Relaxed crystal structures

KZn(BH4)3 (R3), relaxed in r2SCAN+rVV10:
{"group": "R3", "cell": {"a": 7.427, "c": 11.582}, "sites": [["K", "3a", 0, 0, 0], ["Zn", "3a", 0, 0, 0.5064], ["B", "9b", 0.0247, 0.3871, 0.1646], ["H", "9b", 0.0547, 0.2311, 0.5886], ["H", "9b", 0.1227, 0.4301, 0.8574], ["H", "9b", 0.1533, 0.4401, 0.0842], ["H", "9b", 0.196, 0.4449, 0.4659]]}

KNa(BH4)2 (R-3m), relaxed in r2SCAN+rVV10:
{"group": "R-3m", "cell": {"a": 4.44, "c": 21.581}, "sites": [["Na", "3a", 0, 0, 0], ["K", "3b", 0, 0, 0.5], ["B", "6c", 0, 0, 0.2557], ["H", "6c", 0, 0, 0.1989], ["H", "18h", 0.1497, -0.1497, 0.2746]]}

K2(BH4)Cl (P-4m2), relaxed in r2SCAN+rVV10:
{"group": "P-4m2", "cell": {"a": 4.531, "c": 6.384}, "sites": [["B", "1a", 0, 0, 0], ["K", "1b", 0.5, 0.5, 0], ["Cl", "1c", 0.5, 0.5, 0.5], ["K", "1d", 0, 0, 0.5], ["H", "4j", 0.22, 0, 0.1105]]}

K3(BH4)2Cl (P-3m1), relaxed in r2SCAN+rVV10:
{"group": "P-3m1", "cell": {"a": 4.601, "c": 10.929}, "sites": [["Cl", "1a", 0, 0, 0], ["K", "1b", 0, 0, 0.5], ["K", "2d", "1/3", "2/3", 0.159], ["B", "2d", "2/3", "1/3", 0.3311], ["H", "2d", "2/3", "1/3", 0.4433], ["H", "6i", 0.8113, 0.1887, 0.2938]]}

K3(BH4)Cl2 (I-4m2), relaxed in r2SCAN+rVV10:
{"group": "I-4m2", "cell": {"a": 4.494, "c": 18.988}, "sites": [["B", "2a", 0, 0, 0], ["K", "2b", 0, 0, 0.5], ["K", "4e", 0, 0, 0.1697], ["Cl", "4e", 0, 0, 0.3331], ["H", "8i", 0.2214, 0, 0.0373]]}

KBH4 (F-43m), relaxed in r2SCAN+rVV10:
{"group": "F-43m", "cell": {"a": 6.873}, "sites": [["B", "4a", 0, 0, 0], ["K", "4d", 0.75, 0.75, 0.75], ["H", "16e", 0.1029, 0.1029, 0.1029]]}

KNa(BH4)2 (P-4m2), relaxed in r2SCAN+rVV10:
{"group": "P-4m2", "cell": {"a": 4.634, "c": 6.531}, "sites": [["K", "1a", 0, 0, 0], ["Na", "1c", 0.5, 0.5, 0.5], ["B", "2g", 0, 0.5, 0.28], ["H", "4j", 0.2841, 0, 0.6137], ["H", "4k", 0.2151, 0.5, 0.1703]]}

KBH4 (P3m1), relaxed in r2SCAN:
{"group": "P3m1", "cell": {"a": 4.51, "c": 4.037}, "sites": [["B", "1a", 0, 0, 0], ["K", "1b", "1/3", "2/3", 0.4591], ["H", "1a", 0, 0, 0.3027], ["H", "3d", 0.8518, 0.1482, 0.9034]]}

KBH4 (P3m1), relaxed in r2SCAN+rVV10:
{"group": "P3m1", "cell": {"a": 4.467, "c": 3.992}, "sites": [["B", "1a", 0, 0, 0], ["K", "1b", "1/3", "2/3", 0.4566], ["H", "1a", 0, 0, 0.306], ["H", "3d", 0.8502, 0.1498, 0.9027]]}

KBH4 (P-4m2), relaxed in r2SCAN:
{"group": "P-4m2", "cell": {"a": 4.225, "c": 4.017}, "sites": [["B", "1a", 0, 0, 0], ["K", "1c", 0.5, 0.5, 0.5], ["H", "4j", 0.2354, 0, 0.1753]]}

KBH4 (P63mc), relaxed in r2SCAN+rVV10:
{"group": "P6_3mc", "cell": {"a": 4.52, "c": 7.613}, "sites": [["K", "2a", 0, 0, 0], ["B", "2b", "1/3", "2/3", 0.2769], ["H", "2b", "1/3", "2/3", 0.4377], ["H", "6c", 0.4815, 0.5185, 0.2262]]}
